Relaxed structures from a DFT study of an O vacancy in amorphous In-Ga-Zn oxide (In:Ga:Zn = 5:1:6)

They can include metastable forms and reference structures, such as a clean host or a free molecule. Learned potentials proposed many of the starting structures, and made any amorphous part.

A periodic cell (Ga6In30O89Zn36, charge +2), relaxed in r2SCAN:
161
Lattice="12.7773 0 0 0 12.7773 0 0 0 12.7773" pbc="T T T"
O 12.455 4.057 0.111
O 1.08 6.66 0.067
In 1.731 4.649 0.205
Zn 4.993 8.758 0.156
O 7.634 0.201 0.291
Zn 4.238 12.017 0.307
O 7.608 6.772 0.544
In 0.955 8.746 0.539
Zn 9.044 11.561 0.603
O 4.349 3.972 0.924
In 8.53 4.929 0.969
O 9.124 9.696 0.993
Zn 5.076 2.194 1.168
O 2.546 12.475 1.323
Zn 11.783 12.573 1.385
O 9.799 2.321 1.528
O 10.513 5.547 1.474
O 12.502 10.723 1.628
In 1.954 1.734 1.765
In 11.511 3.37 1.836
O 6.785 2.233 1.888
In 10.971 9.316 1.89
O 5.414 8.662 2.02
O 5.386 11.881 1.971
Zn 6.874 0.326 2.126
O 12.685 1.575 2.178
O 1.896 4.099 2.211
O 10.057 12.226 2.19
In 6.272 6.768 2.371
O 1.841 9.037 2.365
Ga 3.72 4.558 2.529
O 7.375 4.948 2.66
O 3.794 1.759 2.779
O 12.196 7.571 2.795
O 4.257 6.265 2.933
Zn 3.626 8.545 2.855
Zn 1.062 10.78 3.025
Zn 5.939 10.274 3.075
Zn 9.669 1.206 3.171
Ga 11.116 6.141 3.181
In 3.695 12.314 3.287
Zn 7.427 3.077 3.413
O 11.849 4.447 3.609
O 8.007 0.281 3.748
O 10.157 9.549 3.791
Zn 9.045 11.285 3.776
O 4.099 10.337 3.877
Zn 1.03 4.333 3.974
O 1.536 12.495 4.034
Zn 0.06 1.034 4.086
O 9.185 3.429 4.172
O 7.122 7.138 4.228
O 7.443 10.146 4.228
O 3.689 4.02 4.293
Zn 8.609 8.398 4.274
Zn 8.382 5.317 4.431
O 9.834 6.625 4.36
In 0.791 7.957 4.443
Ga 4.478 2.337 4.586
O 2.936 7.962 4.635
O 4.963 0.47 4.732
O 11.002 1.133 4.716
O 0.908 2.619 4.841
O 0.485 10.082 4.796
O 6.277 2.765 5.02
O 1.349 5.87 5.12
In 3.551 6.023 5.121
In 10.817 3.203 5.409
In 7.003 0.732 5.505
In 11.239 9.899 5.593
In 3.706 9.528 5.815
O 9.496 11.212 5.836
O 12.022 7.996 5.996
In 1.138 11.756 6.098
Ga 1.967 2.41 6.3
Zn 10.439 6.927 6.252
In 6.719 7.068 6.32
O 3.764 2.184 6.364
O 7.944 5.217 6.383
O 5.119 5.691 6.377
O 8.509 8.312 6.427
In 7.508 10.243 6.406
O 3.086 11.372 6.393
Zn 6.345 4.049 6.485
Zn 4.34 12.774 6.538
O 11.171 4.926 6.568
O 5.53 8.863 6.619
In 10.359 0.142 6.711
O 8.495 1.337 6.764
Zn 0.316 5.424 6.753
O 6.322 11.948 6.795
O 12.016 11.416 6.952
O 1.245 0.92 7.174
O 10.956 2.147 7.327
O 2.683 8.332 7.337
O 1.333 3.762 7.407
Zn 9.374 4.97 7.697
O 9.99 6.784 8.224
O 6.056 3.489 8.337
Zn 4.583 2.3 8.38
In 12.648 2.474 8.382
O 4.347 0.347 8.486
O 0.772 6.2 8.521
In 4.503 8.088 8.469
O 7.899 10.1 8.51
O 6.548 7.098 8.62
Ga 1.427 7.96 8.639
Zn 5.702 11.677 8.638
In 8.798 1.821 8.74
Zn 12.562 10.507 8.707
In 8.464 8.105 8.81
O 1.606 11.055 8.841
O 9.852 0.035 8.893
Zn 5.564 5.29 8.916
In 2.222 0.284 9.032
O 3.807 6.056 9.088
O 9.048 3.827 9.207
Zn 11.691 6.695 9.225
O 12.522 8.556 9.247
In 2.136 4.551 9.304
O 4.7 10.065 9.276
O 3.011 2.505 9.55
O 0.274 0.968 9.786
O 0.23 3.759 9.998
O 2.622 8.306 10.045
O 11.209 10.789 10.039
In 8.986 11.096 9.97
O 6.8 11.847 10.37
Zn 7.486 3.763 10.52
In 2.841 10.375 10.477
In 11.367 0.005 10.599
O 7.625 1.78 10.624
O 9.317 8.89 10.646
Zn 10.4 4.091 10.703
O 10.959 5.901 10.835
Zn 5.91 10.165 10.809
O 6.159 5.049 10.884
Zn 11.325 9.089 10.943
Zn 3.188 6.84 11.037
O 10.768 2.16 11.068
O 2.717 12.553 11.076
Zn 3.352 1.667 11.305
O 2.839 4.922 11.297
Ga 6.609 0.486 11.53
In 0.12 2.329 11.558
Zn 6.464 6.789 11.644
O 6.66 8.688 11.667
O 9.623 12.318 11.67
O 1.314 10.17 11.923
O 8.798 3.845 12.066
Zn 4.674 4.876 12.083
O 4.358 10.373 12.099
O 4.986 1.058 12.276
O 12.523 0.328 12.432
In 9.134 1.695 12.403
O 4.56 6.912 12.396
Zn 8.442 8.552 12.436
Zn 1.359 11.996 12.509
O 2.009 2.446 12.561
In 11.796 6.237 12.652
O 11.646 8.383 12.752

A periodic cell (Ga6In30O89Zn36, charge +2), relaxed in HSE06:
161
Lattice="12.7773 0 0 0 12.7773 0 0 0 12.7773" pbc="T T T"
O 12.446 4.047 0.106
O 1.045 6.647 0.102
In 1.703 4.651 0.197
Zn 5.012 8.758 0.16
O 7.651 0.222 0.291
Zn 4.254 12.01 0.319
In 0.951 8.73 0.53
O 7.6 6.776 0.562
Zn 9.062 11.57 0.6
O 4.373 3.969 0.923
In 8.535 4.957 0.974
O 9.151 9.701 0.979
Zn 5.089 2.192 1.16
O 2.557 12.478 1.324
Zn 11.789 12.578 1.393
O 9.833 2.303 1.53
O 10.51 5.566 1.461
O 12.491 10.729 1.637
In 1.969 1.728 1.742
In 11.526 3.361 1.827
O 6.78 2.228 1.913
In 10.978 9.324 1.894
O 5.405 8.65 2.031
O 5.395 11.884 1.987
Zn 6.887 0.329 2.139
O 12.713 1.583 2.174
O 1.907 4.104 2.19
O 10.055 12.229 2.195
O 1.838 9.037 2.336
In 6.275 6.768 2.391
Ga 3.726 4.549 2.516
O 7.394 4.958 2.663
O 3.783 1.754 2.778
O 12.192 7.579 2.811
O 4.27 6.248 2.932
Zn 3.612 8.555 2.856
Zn 1.065 10.767 3.019
Zn 5.926 10.265 3.092
Zn 9.676 1.202 3.182
Ga 11.119 6.141 3.169
In 3.702 12.321 3.284
Zn 7.425 3.09 3.425
O 11.853 4.449 3.576
O 8.01 0.291 3.773
O 10.163 9.554 3.789
Zn 9.046 11.289 3.788
O 4.08 10.344 3.88
Zn 1.032 4.331 3.955
O 1.536 12.492 4.037
Zn 0.074 1.058 4.082
O 9.185 3.431 4.2
O 7.131 7.146 4.227
O 7.441 10.156 4.241
O 3.688 4.017 4.278
Zn 8.617 8.406 4.296
Zn 8.394 5.326 4.444
O 9.849 6.623 4.359
In 0.777 7.952 4.451
Ga 4.471 2.335 4.585
O 2.913 7.957 4.628
O 4.956 0.472 4.735
O 11.012 1.143 4.722
O 0.487 10.074 4.79
O 0.895 2.639 4.863
O 6.267 2.76 5.03
O 1.349 5.865 5.114
In 3.543 6.021 5.089
In 10.815 3.195 5.416
In 6.999 0.743 5.516
In 11.249 9.91 5.577
In 3.685 9.515 5.808
O 9.516 11.213 5.841
O 12.016 8.016 5.986
In 1.137 11.755 6.077
Zn 10.477 6.895 6.243
Ga 1.956 2.403 6.309
O 5.102 5.722 6.342
In 6.701 7.084 6.307
O 3.747 2.183 6.35
O 7.923 5.236 6.387
O 8.47 8.33 6.433
In 7.511 10.262 6.404
O 3.067 11.348 6.39
Zn 6.315 4.074 6.48
Zn 4.328 12.747 6.528
O 11.176 4.913 6.562
O 5.502 8.865 6.609
In 10.36 0.142 6.715
O 8.488 1.31 6.792
Zn 0.335 5.395 6.757
O 6.323 11.954 6.793
O 12.029 11.416 6.935
O 1.249 0.907 7.176
O 10.971 2.137 7.321
O 2.679 8.331 7.345
O 1.329 3.741 7.43
Zn 9.343 4.979 7.706
O 9.979 6.789 8.209
O 6.017 3.509 8.322
Zn 4.554 2.304 8.359
In 12.65 2.45 8.386
In 4.5 8.098 8.449
O 4.326 0.345 8.47
O 0.776 6.19 8.524
O 7.926 10.118 8.496
O 6.544 7.12 8.605
Ga 1.431 7.948 8.648
Zn 5.687 11.685 8.643
Zn 12.57 10.505 8.704
In 8.803 1.81 8.751
In 8.461 8.121 8.774
O 9.867 0.043 8.895
Zn 5.567 5.306 8.934
O 1.613 11.051 8.868
In 2.215 0.268 9.032
O 3.802 6.063 9.092
O 9.05 3.811 9.21
Zn 11.683 6.698 9.218
O 12.525 8.549 9.241
In 2.121 4.535 9.32
O 4.701 10.054 9.281
O 3.004 2.506 9.557
O 0.265 0.957 9.787
O 0.224 3.731 9.996
O 2.612 8.31 10.048
O 11.217 10.801 10.038
In 9.003 11.1 9.954
O 6.802 11.848 10.37
Zn 7.494 3.761 10.541
In 2.844 10.365 10.486
In 11.363 0.005 10.612
O 7.638 1.779 10.626
O 9.312 8.893 10.616
Zn 10.397 4.083 10.714
O 10.972 5.893 10.837
Zn 5.909 10.166 10.81
O 6.165 5.049 10.892
Zn 11.318 9.095 10.935
Zn 3.224 6.835 10.997
O 10.769 2.152 11.095
O 2.714 12.547 11.065
Zn 3.351 1.649 11.304
O 2.816 4.93 11.303
Ga 6.628 0.483 11.529
In 0.12 2.317 11.556
Zn 6.467 6.789 11.666
O 6.665 8.693 11.675
O 9.614 12.311 11.652
O 1.338 10.157 11.941
O 8.794 3.844 12.096
Zn 4.658 4.885 12.083
O 4.364 10.372 12.101
O 5 1.048 12.269
O 12.525 0.324 12.429
In 9.139 1.703 12.417
O 4.563 6.916 12.382
Zn 8.448 8.575 12.422
Zn 1.365 11.989 12.504
O 2.001 2.447 12.556
In 11.784 6.245 12.65
O 11.65 8.387 12.752

A periodic cell (Ga6In30O89Zn36, charge +2), relaxed in r2SCAN:
161
Lattice="12.7773 0 0 0 12.7773 0 0 0 12.7773" pbc="T T T"
O 11.657 8.403 0.006
O 12.484 4.052 0.089
O 7.644 0.159 0.233
In 1.753 4.592 0.176
Zn 4.394 8.756 0.332
Zn 4.239 11.954 0.262
O 7.627 6.851 0.388
In 0.953 8.786 0.549
Zn 8.964 11.503 0.467
In 8.636 5.113 0.844
O 4.44 4.003 0.861
O 8.975 9.654 0.901
Zn 5.157 2.215 1.09
Zn 11.572 0.246 1.292
O 2.564 12.42 1.299
O 10.172 1.877 1.41
O 2.76 8.918 1.382
O 10.633 5.56 1.465
O 0.054 10.445 1.609
In 10.897 9.679 1.725
In 2.042 1.689 1.75
O 6.907 2.221 1.758
In 11.532 3.394 1.829
O 5.569 8.665 1.903
O 5.415 11.848 1.926
O 10.258 11.827 2.018
Zn 6.875 0.312 2.056
O 0.016 1.642 2.193
O 1.978 4.149 2.181
In 6.356 6.814 2.287
Ga 3.804 4.59 2.469
O 7.478 4.992 2.529
O 3.896 1.709 2.711
O 4.362 6.277 2.923
O 12.634 7.386 2.895
Zn 3.724 8.389 2.898
Zn 6.014 10.218 2.986
Ga 11.322 6.17 3.178
Zn 0.904 10.96 3.153
Zn 9.627 1.389 3.267
Zn 7.394 3.166 3.289
In 3.74 12.216 3.261
O 8.104 0.243 3.62
O 11.922 4.4 3.626
O 10.282 9.51 3.712
Zn 9.121 11.273 3.72
O 4.162 10.232 3.827
O 9.293 3.343 3.916
Zn 1.115 4.325 3.956
Zn 0.116 1.087 4.112
O 7.234 7.112 4.14
O 1.571 12.504 4.092
O 3.79 3.994 4.215
Zn 8.7 8.397 4.164
O 7.514 10.155 4.167
Zn 8.475 5.369 4.297
O 9.968 6.612 4.283
Ga 4.531 2.293 4.516
O 2.927 7.897 4.601
O 5.021 0.416 4.684
O 11.043 1.159 4.662
In 0.8 7.833 4.735
O 1.147 2.582 4.759
O 0.593 10.011 4.823
O 6.354 2.707 4.883
In 3.616 5.953 5.133
O 1.431 5.767 5.242
In 7.068 0.66 5.392
In 10.8 3.26 5.378
In 11.274 9.921 5.561
In 3.785 9.459 5.78
O 9.555 11.25 5.766
O 11.977 8.034 6.132
O 8.08 5.133 6.244
O 5.283 5.602 6.218
O 8.625 8.287 6.234
In 1.248 11.709 6.197
O 3.887 2.17 6.333
Ga 2.083 2.387 6.289
In 6.838 7.029 6.256
Zn 10.323 7.014 6.278
O 3.215 11.339 6.269
Zn 6.464 3.983 6.364
In 7.599 10.185 6.353
Zn 4.458 12.73 6.522
O 8.542 1.426 6.607
O 11.15 4.965 6.564
O 5.59 8.78 6.577
In 10.395 0.185 6.691
Zn 0.296 5.328 6.806
O 6.44 11.923 6.773
O 12.057 11.443 6.898
O 1.358 0.904 7.165
O 11.083 2.155 7.21
O 2.686 8.27 7.28
O 1.39 3.711 7.394
Zn 9.384 4.975 7.715
O 6.254 3.312 8.216
Zn 4.68 2.233 8.343
O 9.872 6.807 8.281
In 12.715 2.439 8.353
In 4.513 7.922 8.448
O 7.988 10.028 8.437
O 4.436 0.269 8.469
O 0.732 6.17 8.532
O 6.574 6.942 8.463
In 8.511 1.836 8.627
Ga 1.453 7.891 8.608
Zn 12.63 10.51 8.642
Zn 5.755 11.533 8.607
O 1.69 11.053 8.674
O 9.758 0.123 8.824
Zn 5.646 5.14 8.814
O 3.859 5.834 8.781
In 2.306 0.279 9.029
In 8.334 8.058 9.09
O 9.066 3.78 9.199
Zn 11.623 6.78 9.19
O 12.591 8.572 9.237
O 4.725 9.943 9.219
In 2.211 4.54 9.258
O 3.118 2.46 9.531
O 0.335 0.944 9.758
O 11.296 10.889 9.937
In 9.062 11.081 9.874
O 0.295 3.723 9.977
O 2.714 8.181 9.98
In 2.853 10.311 10.387
O 6.828 11.725 10.359
In 11.361 0.076 10.526
O 7.585 1.768 10.615
Zn 7.569 3.789 10.591
Zn 10.493 4.041 10.622
O 9.578 8.981 10.629
O 6.171 5.018 10.813
O 10.956 5.876 10.802
Zn 5.93 9.976 10.812
O 7.039 8.444 10.895
Zn 11.559 9.227 10.941
O 10.826 2.154 11.072
O 2.73 12.483 11.062
Zn 3.396 1.608 11.291
O 2.833 4.959 11.254
Zn 2.776 6.946 11.399
Ga 6.605 0.397 11.467
In 0.182 2.304 11.539
Zn 6.346 6.831 11.588
O 9.642 12.32 11.6
O 1.182 10.116 11.707
Zn 4.649 4.902 11.969
O 4.429 10.334 11.992
O 8.888 3.802 12.112
O 5.013 0.999 12.254
In 9.128 1.657 12.338
O 4.531 6.963 12.304
Zn 8.514 8.523 12.251
O 12.55 0.319 12.409
O 2.071 2.422 12.546
Zn 1.322 11.887 12.499
In 11.846 6.261 12.578
O 1.154 6.668 12.651

A periodic cell (Ga6In30O89Zn36, charge +2), relaxed in HSE06:
161
Lattice="12.7773 0 0 0 12.7773 0 0 0 12.7773" pbc="T T T"
O 11.664 8.403 0.005
O 12.485 4.045 0.079
O 7.673 0.203 0.232
In 1.738 4.597 0.171
Zn 4.397 8.747 0.337
Zn 4.274 11.951 0.26
O 7.629 6.845 0.408
In 0.954 8.793 0.526
Zn 8.986 11.529 0.457
In 8.634 5.112 0.843
O 4.44 3.993 0.861
O 9.001 9.675 0.872
Zn 5.159 2.211 1.083
Zn 11.578 0.265 1.292
O 2.587 12.42 1.291
O 10.181 1.899 1.416
O 10.63 5.555 1.45
O 2.749 8.859 1.364
O 0.056 10.412 1.623
In 2.049 1.672 1.717
In 10.897 9.697 1.72
O 6.872 2.215 1.818
In 11.558 3.391 1.812
O 5.559 8.644 1.924
O 5.434 11.851 1.933
O 10.271 11.836 2.013
Zn 6.899 0.314 2.074
O 0.038 1.647 2.187
O 1.974 4.164 2.165
In 6.358 6.804 2.304
Ga 3.796 4.577 2.46
O 7.498 4.995 2.533
O 3.868 1.701 2.719
O 4.37 6.255 2.921
O 12.638 7.341 2.914
Zn 3.713 8.382 2.893
Zn 5.998 10.207 3.002
Ga 11.307 6.154 3.175
Zn 0.926 10.932 3.157
In 3.76 12.232 3.248
Zn 9.626 1.414 3.288
Zn 7.38 3.181 3.325
O 11.904 4.384 3.603
O 8.115 0.25 3.653
O 10.288 9.513 3.699
Zn 9.123 11.274 3.729
O 4.129 10.247 3.816
Zn 1.101 4.329 3.941
O 9.274 3.33 3.982
Zn 0.133 1.097 4.102
O 7.228 7.115 4.142
O 1.569 12.496 4.09
O 3.781 3.985 4.204
Zn 8.696 8.405 4.172
O 7.514 10.159 4.174
Zn 8.474 5.378 4.319
O 9.966 6.613 4.28
Ga 4.527 2.29 4.522
O 2.913 7.891 4.596
O 5.03 0.42 4.679
O 11.058 1.164 4.678
In 0.79 7.816 4.729
O 1.076 2.615 4.807
O 0.601 9.992 4.822
O 6.341 2.708 4.923
In 3.605 5.95 5.1
O 1.433 5.763 5.237
In 7.069 0.674 5.416
In 10.82 3.245 5.389
In 11.294 9.916 5.537
In 3.763 9.454 5.766
O 9.585 11.232 5.764
O 11.965 8.035 6.108
O 5.247 5.642 6.205
In 6.807 7.048 6.249
O 8.593 8.291 6.236
In 1.248 11.712 6.18
O 3.854 2.154 6.313
Ga 2.06 2.385 6.296
O 8.046 5.162 6.255
Zn 10.308 7.028 6.276
O 3.197 11.32 6.272
Zn 6.424 4.015 6.391
In 7.612 10.197 6.352
Zn 4.447 12.709 6.505
O 11.146 4.945 6.559
O 5.558 8.789 6.562
In 10.419 0.164 6.672
O 8.545 1.359 6.66
Zn 0.3 5.316 6.808
O 6.437 11.912 6.759
O 12.077 11.428 6.88
O 1.347 0.895 7.166
O 11.065 2.141 7.242
O 2.675 8.287 7.286
O 1.381 3.698 7.414
Zn 9.364 4.986 7.704
O 6.167 3.392 8.236
Zn 4.656 2.242 8.331
O 9.854 6.814 8.28
O 4.426 0.278 8.447
In 12.712 2.426 8.358
In 4.495 7.947 8.428
O 8.022 10.038 8.426
O 0.727 6.168 8.529
O 6.546 6.985 8.457
Ga 1.456 7.88 8.614
Zn 12.643 10.507 8.645
Zn 5.753 11.553 8.61
In 8.684 1.806 8.657
O 1.699 11.063 8.7
O 9.842 0.079 8.82
Zn 5.603 5.189 8.846
O 3.814 5.873 8.812
In 2.307 0.278 9.023
In 8.317 8.07 9.077
O 9.074 3.776 9.19
Zn 11.615 6.777 9.185
O 12.592 8.564 9.229
O 4.727 9.947 9.221
In 2.198 4.536 9.264
O 3.097 2.452 9.53
O 0.335 0.944 9.761
In 9.099 11.066 9.866
O 0.292 3.711 9.969
O 2.702 8.198 9.985
O 11.323 10.882 9.961
In 2.866 10.314 10.387
O 6.842 11.725 10.359
In 11.389 0.058 10.546
Zn 7.542 3.759 10.549
O 7.633 1.751 10.585
Zn 10.471 4.054 10.643
O 9.57 8.983 10.608
O 6.176 5.017 10.831
O 10.968 5.881 10.815
Zn 5.938 9.977 10.802
O 7.048 8.44 10.897
Zn 11.546 9.203 10.93
O 2.745 12.487 11.046
O 10.828 2.152 11.064
Zn 3.403 1.601 11.286
O 2.818 4.948 11.26
Zn 2.784 6.936 11.378
Ga 6.643 0.404 11.456
In 0.186 2.308 11.523
Zn 6.358 6.829 11.601
O 9.645 12.328 11.577
O 1.218 10.127 11.718
Zn 4.64 4.913 11.975
O 4.443 10.327 11.995
O 8.863 3.799 12.114
O 5.043 1 12.234
Zn 8.517 8.527 12.246
In 9.15 1.671 12.332
O 4.534 6.962 12.288
O 12.561 0.331 12.409
O 2.063 2.422 12.539
Zn 1.348 11.905 12.477
In 11.846 6.271 12.584
O 1.139 6.662 12.642

A periodic cell (Ga6In30O89Zn36, charge +2), relaxed in r2SCAN:
161
Lattice="12.7773 0 0 0 12.7773 0 0 0 12.7773" pbc="T T T"
O 11.628 8.391 0.087
O 12.502 4.077 0.18
O 7.591 0.231 0.316
In 1.82 4.586 0.261
O 7.61 6.853 0.34
Zn 4.331 8.775 0.447
Zn 4.175 12.004 0.371
Zn 8.869 11.541 0.539
In 0.911 8.766 0.68
O 4.181 4.062 0.935
In 8.635 5.134 0.863
O 8.93 9.684 0.927
Zn 5.026 2.329 1.181
Zn 11.489 0.291 1.387
O 2.506 12.487 1.415
O 10.115 1.953 1.476
O 10.621 5.553 1.541
O 2.708 8.947 1.529
O 0.004 10.465 1.684
O 6.798 2.321 1.792
In 10.835 9.729 1.765
In 1.982 1.77 1.89
In 11.537 3.428 1.923
O 5.617 8.753 1.898
O 5.348 11.934 2.033
Zn 6.791 0.416 2.121
O 10.172 11.864 2.086
O 12.726 1.647 2.278
O 1.877 4.202 2.307
In 6.38 6.885 2.253
O 7.486 5.054 2.551
O 4.387 6.383 2.58
Ga 3.688 4.739 2.659
O 3.831 1.821 2.839
O 12.643 7.341 2.968
Zn 3.678 8.204 2.969
Zn 5.941 10.257 3.036
Zn 0.902 10.917 3.228
Zn 9.535 1.459 3.326
Zn 7.281 3.251 3.338
Ga 11.294 6.167 3.265
In 3.675 12.264 3.362
O 8.013 0.311 3.689
O 11.874 4.397 3.757
O 10.242 9.542 3.756
O 4.065 10.224 3.825
Zn 9.053 11.333 3.776
O 9.177 3.371 4.009
Zn 1.107 4.347 4.127
O 7.205 7.175 4.148
Zn 0.043 1.077 4.196
Zn 8.656 8.455 4.203
O 7.455 10.214 4.22
O 1.503 12.48 4.191
Zn 8.429 5.423 4.335
O 9.931 6.654 4.338
O 3.648 4.189 4.415
Ga 4.379 2.441 4.646
O 10.966 1.185 4.727
O 2.919 7.709 4.714
O 4.862 0.502 4.827
O 1.176 2.529 4.765
In 0.772 7.79 4.814
O 6.24 2.778 4.933
O 0.589 9.961 4.898
In 6.946 0.744 5.446
In 10.678 3.272 5.458
O 1.251 5.755 5.494
In 11.241 9.915 5.604
In 3.723 9.394 5.718
O 9.512 11.254 5.806
In 3.308 5.899 6.081
O 5.317 5.64 6.247
In 6.772 7.094 6.249
O 11.912 8.028 6.195
O 8.032 5.207 6.293
Zn 10.234 7.04 6.341
O 8.552 8.326 6.301
In 1.209 11.676 6.267
Ga 1.956 2.358 6.383
Zn 6.451 4.017 6.44
In 7.547 10.248 6.398
O 3.164 11.228 6.375
O 3.767 2.324 6.458
O 10.975 4.977 6.648
O 5.565 8.893 6.6
Zn 4.395 12.64 6.608
In 10.314 0.179 6.737
O 8.452 1.434 6.673
O 6.391 11.978 6.836
Zn 0.067 5.301 6.983
O 12.008 11.421 6.957
O 1.282 0.849 7.24
O 10.947 2.153 7.289
O 2.745 8.083 7.327
O 1.142 3.635 7.456
Zn 9.278 5.013 7.796
O 6.167 3.363 8.289
O 3.529 5.446 8.27
Zn 4.568 2.296 8.379
O 9.784 6.851 8.368
O 4.369 0.315 8.508
In 12.563 2.355 8.46
O 6.384 7.036 8.538
In 4.588 8.229 8.495
O 7.918 10.088 8.495
In 8.494 1.839 8.695
Zn 5.415 5.202 8.745
O 0.631 6.154 8.659
Ga 1.458 7.822 8.687
Zn 12.589 10.506 8.71
Zn 5.77 11.669 8.711
O 1.654 11.034 8.773
O 9.722 0.116 8.886
In 2.252 0.274 9.115
In 8.258 8.115 9.13
O 8.994 3.8 9.257
In 2.034 4.422 9.335
Zn 11.538 6.846 9.298
O 12.618 8.576 9.318
O 4.683 10.126 9.341
O 2.994 2.406 9.614
O 0.276 0.915 9.864
O 2.795 8.162 9.981
O 11.267 10.884 10.024
In 9.023 11.091 9.95
O 0.132 3.688 10.06
In 2.794 10.336 10.508
O 6.786 11.785 10.464
In 11.31 0.06 10.647
Zn 7.418 3.829 10.563
O 7.516 1.806 10.663
Zn 10.421 4.061 10.675
O 9.545 8.99 10.671
O 6.002 5.072 10.757
O 10.9 5.897 10.896
O 6.982 8.522 10.922
Zn 11.534 9.235 11.037
Zn 5.88 10.068 10.96
O 10.759 2.16 11.151
O 2.797 4.997 11.241
O 2.657 12.483 11.166
Zn 3.318 1.604 11.388
Zn 6.295 6.873 11.545
Zn 2.709 6.98 11.468
Ga 6.539 0.469 11.556
In 0.109 2.308 11.655
O 9.563 12.331 11.666
O 1.15 10.095 11.825
O 8.774 3.841 12.105
Zn 4.61 4.983 12.091
O 4.36 10.372 12.111
O 4.947 1.049 12.348
O 4.493 7.043 12.281
Zn 8.48 8.528 12.285
In 9.057 1.718 12.399
O 12.482 0.315 12.511
O 2.002 2.422 12.641
Zn 1.263 11.885 12.633
In 11.854 6.238 12.651
O 1.159 6.672 12.728

A periodic cell (Ga6In30O89Zn36, charge +2), relaxed in HSE06:
161
Lattice="12.7773 0 0 0 12.7773 0 0 0 12.7773" pbc="T T T"
O 11.634 8.39 0.087
O 12.497 4.071 0.164
O 7.632 0.283 0.308
In 1.799 4.585 0.252
Zn 4.205 12.001 0.347
O 7.614 6.857 0.375
Zn 4.321 8.779 0.473
Zn 8.9 11.566 0.52
In 0.907 8.768 0.675
O 4.176 4.02 0.924
In 8.638 5.139 0.867
O 8.959 9.704 0.895
Zn 5.038 2.303 1.167
Zn 11.492 0.309 1.383
O 2.519 12.471 1.387
O 10.133 1.98 1.484
O 10.623 5.556 1.525
O 2.687 8.898 1.546
O 0.003 10.441 1.695
In 1.988 1.74 1.823
In 10.836 9.747 1.766
O 6.769 2.311 1.859
In 11.573 3.432 1.912
O 5.564 8.706 1.966
O 5.382 11.931 2.006
Zn 6.827 0.41 2.133
O 10.18 11.874 2.079
O 12.752 1.651 2.264
O 1.866 4.192 2.281
In 6.377 6.856 2.28
Ga 3.689 4.679 2.645
O 7.514 5.048 2.559
O 4.401 6.314 2.585
O 3.798 1.765 2.822
O 12.635 7.323 2.979
Zn 3.661 8.112 2.957
Zn 5.918 10.248 3.049
Zn 0.957 10.902 3.209
Zn 9.536 1.486 3.345
Ga 11.283 6.159 3.26
In 3.714 12.307 3.319
Zn 7.28 3.26 3.38
O 8.026 0.323 3.721
O 11.878 4.4 3.73
O 10.241 9.549 3.745
O 4.045 10.301 3.826
Zn 9.05 11.338 3.783
O 9.177 3.366 4.076
Zn 1.147 4.356 4.125
O 7.209 7.173 4.146
Zn 0.057 1.08 4.172
Zn 8.648 8.466 4.211
O 7.452 10.22 4.225
O 1.51 12.491 4.178
O 9.934 6.655 4.339
O 3.613 4.103 4.373
Zn 8.438 5.424 4.365
Ga 4.386 2.415 4.646
O 10.977 1.18 4.734
O 2.885 7.765 4.717
O 4.891 0.502 4.816
In 0.747 7.801 4.801
O 1.015 2.587 4.869
O 0.584 9.969 4.88
O 6.234 2.779 4.977
In 10.748 3.259 5.446
In 6.957 0.758 5.476
O 1.258 5.779 5.504
In 11.254 9.929 5.577
In 3.721 9.433 5.679
O 9.534 11.243 5.808
O 5.239 5.706 6.18
In 3.25 6.022 6.193
In 6.732 7.11 6.229
O 11.896 8.052 6.174
In 1.203 11.697 6.223
O 7.969 5.238 6.306
Zn 10.221 7.065 6.337
O 8.512 8.331 6.303
O 3.733 2.268 6.437
Ga 1.934 2.36 6.396
In 7.555 10.26 6.397
O 3.132 11.21 6.426
Zn 6.358 4.076 6.456
O 10.973 4.957 6.637
O 5.535 8.912 6.578
Zn 4.379 12.627 6.587
In 10.333 0.167 6.719
O 8.455 1.362 6.736
O 6.382 11.966 6.825
O 12.029 11.414 6.938
Zn 0.068 5.282 6.984
O 1.275 0.838 7.248
O 10.944 2.139 7.305
O 2.753 8.047 7.333
O 1.141 3.627 7.49
Zn 9.256 5.016 7.764
O 6.074 3.45 8.303
O 3.498 5.451 8.309
Zn 4.538 2.307 8.363
O 9.765 6.852 8.359
O 4.36 0.326 8.491
In 12.569 2.332 8.46
O 6.347 7.071 8.526
In 4.591 8.284 8.474
O 7.951 10.088 8.486
In 8.657 1.816 8.725
O 0.624 6.147 8.659
Ga 1.465 7.801 8.708
Zn 12.607 10.499 8.706
Zn 5.766 11.705 8.715
Zn 5.378 5.248 8.816
O 1.666 11.028 8.823
O 9.805 0.078 8.882
In 2.255 0.258 9.108
In 8.244 8.118 9.116
O 9.001 3.801 9.242
Zn 11.527 6.842 9.287
O 12.625 8.564 9.312
O 4.69 10.142 9.347
In 2.019 4.405 9.353
O 2.973 2.397 9.613
O 0.276 0.909 9.866
In 9.064 11.07 9.934
O 2.803 8.167 9.98
O 11.295 10.871 10.038
O 0.119 3.671 10.052
Zn 7.401 3.808 10.522
In 2.808 10.332 10.518
O 6.799 11.789 10.461
O 7.562 1.8 10.632
O 9.545 8.981 10.647
In 11.33 0.04 10.654
Zn 10.406 4.077 10.682
O 6.017 5.081 10.798
O 10.913 5.905 10.904
O 6.994 8.512 10.92
Zn 5.899 10.071 10.948
Zn 11.53 9.214 11.03
O 10.752 2.156 11.137
O 2.675 12.48 11.156
O 2.782 4.995 11.251
Zn 3.328 1.594 11.374
Ga 6.584 0.479 11.54
Zn 2.715 6.979 11.468
In 0.102 2.306 11.635
Zn 6.296 6.883 11.586
O 9.568 12.324 11.632
O 1.188 10.086 11.843
O 8.762 3.847 12.113
Zn 4.596 4.989 12.105
O 4.378 10.352 12.112
O 4.979 1.047 12.317
O 4.487 7.041 12.298
Zn 8.494 8.527 12.277
In 9.082 1.744 12.399
O 12.486 0.322 12.504
O 1.989 2.422 12.611
Zn 1.276 11.889 12.605
In 11.854 6.247 12.653
O 1.145 6.668 12.724
